Relaxed structures: P63/mmc Nd(0001) on P-3m1 TiTe2(0001)

7 cells of Nd(0001) on 7 of TiTe2(0001), with [4-510] along [5-4-10]; the film is strained by +2.5% and +2.5% in the plane and −3.0% along its normal. The learned potential PET-MAD placed the film on the substrate, for up to three pairs of terminations. DFT then relaxed up to 6 Å on each side of the interface, with the rest of the substrate held and the rest of the film rigid, and the same atoms of each slab alone.

The interface (Nd28Te28Ti14), relaxed in r2SCAN+rVV10:
70
Lattice="-1.8912 9.8268 0 -7.5647 -6.5512 0 0 0 34.56" pbc="T T F"
Te -7.571 -2.188 6.732
Te -3.789 -2.188 6.732
Te -5.68 1.087 6.732
Te -1.898 1.087 6.732
Te -7.571 4.363 6.732
Te -3.789 4.363 6.732
Te -1.898 7.639 6.732
Ti -5.684 -3.289 8.449
Ti -7.576 -0.014 8.449
Ti -3.793 -0.014 8.449
Ti -5.684 3.262 8.449
Ti -1.902 3.262 8.449
Ti -3.793 6.538 8.449
Ti -1.902 9.813 8.449
Te -7.572 -4.369 10.156
Te -5.681 -1.093 10.156
Te -1.899 -1.093 10.156
Te -7.572 2.182 10.156
Te -3.79 2.182 10.156
Te -5.681 5.458 10.156
Te -1.899 5.458 10.156
Te -7.558 -2.142 13.396
Te -3.771 -2.13 13.406
Te -5.665 1.126 13.405
Te -1.873 1.127 13.39
Te -7.552 4.388 13.383
Te -3.765 4.413 13.399
Te -1.883 7.676 13.362
Ti -5.66 -3.257 15.021
Ti -9.446 3.278 15.048
Ti -5.645 3.318 15.046
Ti -1.878 3.313 15.046
Ti -7.586 0.068 15.053
Ti -3.747 0.076 15.066
Ti -3.752 6.622 15.05
Te -7.538 -4.357 16.784
Te -5.684 -1.055 16.769
Te -1.878 -1.045 16.834
Te -7.537 2.249 16.815
Te -3.756 2.247 16.825
Te -5.652 5.521 16.788
Te -1.889 5.492 16.82
Nd -5.665 -3.229 19.124
Nd -7.546 0.083 19.115
Nd -3.877 0.05 19.091
Nd -1.732 3.247 19.144
Nd -9.435 3.284 19.185
Nd -5.578 3.435 19.151
Nd -3.766 6.585 19.174
Nd -6.664 -1.406 22.088
Nd -6.27 2.141 22.108
Nd -2.804 3.946 22.139
Nd -2.02 7.535 22.11
Nd -7.177 -4.992 22.182
Nd -2.927 0.04 22.163
Nd -5.615 6.054 22.151
Nd -5.762 -3.282 25.077
Nd -2.249 -1.878 25.077
Nd -5.221 0.462 25.077
Nd -1.709 1.866 25.077
Nd -8.193 2.801 25.077
Nd -4.681 4.205 25.077
Nd -1.169 5.609 25.077
Nd -7.924 -2.97 27.816
Nd -4.412 -1.566 27.816
Nd -0.899 -0.163 27.816
Nd -7.383 0.773 27.816
Nd -3.871 2.177 27.816
Nd -6.843 4.517 27.816
Nd -3.331 5.921 27.816

The strained slab of P63/mmc Nd(0001) alone (Nd28), relaxed in r2SCAN+rVV10:
28
Lattice="-1.8912 9.8268 0 -7.5647 -6.5512 0 0 0 21.6" pbc="T T F"
Nd -5.952 -3.406 6.609
Nd -2.44 -2.002 6.609
Nd -5.412 0.338 6.609
Nd -1.899 1.741 6.609
Nd -8.383 2.677 6.609
Nd -4.871 4.081 6.609
Nd -1.359 5.485 6.609
Nd -7.317 -5.157 9.38
Nd -6.776 -1.413 9.38
Nd -3.264 -0.009 9.38
Nd -6.236 2.33 9.38
Nd -2.724 3.734 9.38
Nd -5.696 6.074 9.38
Nd -2.183 7.478 9.38
Nd -5.925 -3.416 12.358
Nd -2.413 -2.012 12.358
Nd -5.384 0.328 12.358
Nd -1.872 1.732 12.358
Nd -8.356 2.668 12.358
Nd -4.844 4.071 12.358
Nd -1.332 5.475 12.358
Nd -8.087 -3.104 15.098
Nd -4.575 -1.7 15.098
Nd -1.062 -0.296 15.098
Nd -7.546 0.639 15.098
Nd -4.034 2.043 15.098
Nd -7.006 4.383 15.098
Nd -3.494 5.787 15.098
